Relaxed structures: Pm-3m ZrRu(100) on Fm-3m BaS(100)

2 cells of ZrRu(100) on 1 of BaS(100), with [01-1] along [011]; the film is strained by −1.8% and −1.8% in the plane and +1.0% along its normal. The learned potential PET-MAD placed the film on the substrate, for up to three pairs of terminations. DFT then relaxed up to 6 Å on each side of the interface, with the rest of the substrate held and the rest of the film rigid, and the same atoms of each slab alone.

The interface (6 Ba, 8 Ru, 6 S and 8 Zr atoms), relaxed in r2SCAN+rVV10:
28
Lattice="4.517 0 0 0 4.517 0 0 0 43.2" pbc="T T F"
S 0.002 0.002 6.803
Ba 2.262 2.259 6.797
Ba 0.004 0.004 9.937
S 2.26 2.264 9.929
S 0 0 13.146
Ba 2.259 2.259 13.146
Ba 0 0 16.34
S 2.259 2.259 16.34
Ba 2.25 2.257 19.547
S 4.509 4.516 19.479
Ba 4.501 4.516 22.639
S 2.24 2.255 22.978
Ru 3.264 1.22 25.093
Ru 1.202 3.283 25.093
Zr 1.092 1.111 26.467
Zr 3.373 3.392 26.467
Ru 3.37 1.114 28.221
Ru 1.095 3.389 28.221
Zr 1.103 1.122 29.785
Zr 3.361 3.381 29.785
Ru 3.361 1.122 31.455
Ru 1.103 3.381 31.455
Zr 1.105 1.125 33.096
Zr 3.364 3.383 33.096
Ru 3.361 1.119 34.795
Ru 1.103 3.377 34.795
Zr 1.104 1.123 36.411
Zr 3.363 3.382 36.411

The strained slab of Pm-3m ZrRu(100) alone (8 Ru and 8 Zr atoms), relaxed in r2SCAN+rVV10:
16
Lattice="4.517 0 0 0 4.517 0 0 0 25.6" pbc="T T F"
Ru 3.36 1.129 7.181
Ru 1.101 3.387 7.181
Zr 1.102 1.129 8.469
Zr 3.36 3.388 8.469
Ru 3.36 1.13 10.247
Ru 1.101 3.388 10.247
Zr 1.101 1.131 11.787
Zr 3.36 3.39 11.787
Ru 3.359 1.131 13.462
Ru 1.101 3.389 13.462
Zr 1.103 1.133 15.103
Zr 3.362 3.392 15.103
Ru 3.359 1.127 16.802
Ru 1.101 3.386 16.802
Zr 1.102 1.132 18.418
Zr 3.361 3.39 18.418

The interface (6 Ba, 8 Ru, 6 S and 8 Zr atoms), relaxed in r2SCAN+rVV10:
28
Lattice="4.517 0 0 0 4.517 0 0 0 43.2" pbc="T T F"
S 0.002 0.002 6.522
Ba 2.262 2.259 6.516
S 2.26 2.264 9.648
Ba 0.004 0.004 9.656
S 0 0 12.864
Ba 2.259 2.259 12.864
Ba 0 0 16.058
S 2.259 2.259 16.058
S 4.508 0.006 19.272
Ba 2.25 2.265 19.272
Ba 4.498 0.014 22.383
S 2.239 2.273 22.479
Zr 2.231 2.279 25.107
Zr 4.489 0.021 25.527
Ru 2.23 0.021 26.978
Ru 4.488 2.28 26.978
Zr 2.229 2.28 28.613
Zr 4.487 0.022 28.651
Ru 2.229 0.022 30.266
Ru 4.487 2.28 30.266
Zr 4.487 0.023 31.942
Zr 2.229 2.281 31.942
Ru 2.227 0.017 33.514
Ru 4.485 2.276 33.514
Zr 4.487 0.014 35.263
Zr 2.228 2.273 35.263
Ru 2.227 0.012 36.558
Ru 4.486 2.271 36.558

The strained slab of Pm-3m ZrRu(100) alone (8 Ru and 8 Zr atoms), relaxed in r2SCAN+rVV10:
16
Lattice="4.517 0 0 0 4.517 0 0 0 25.6" pbc="T T F"
Zr 4.474 0.044 7.251
Zr 2.216 2.303 7.251
Ru 2.213 0.042 8.8
Ru 4.472 2.301 8.8
Zr 4.471 0.042 10.492
Zr 2.213 2.3 10.492
Ru 2.213 0.042 12.126
Ru 4.471 2.301 12.126
Zr 4.471 0.043 13.797
Zr 2.213 2.301 13.797
Ru 2.211 0.037 15.369
Ru 4.469 2.296 15.369
Zr 4.471 0.035 17.118
Zr 2.212 2.293 17.118
Ru 2.211 0.033 18.413
Ru 4.47 2.291 18.413
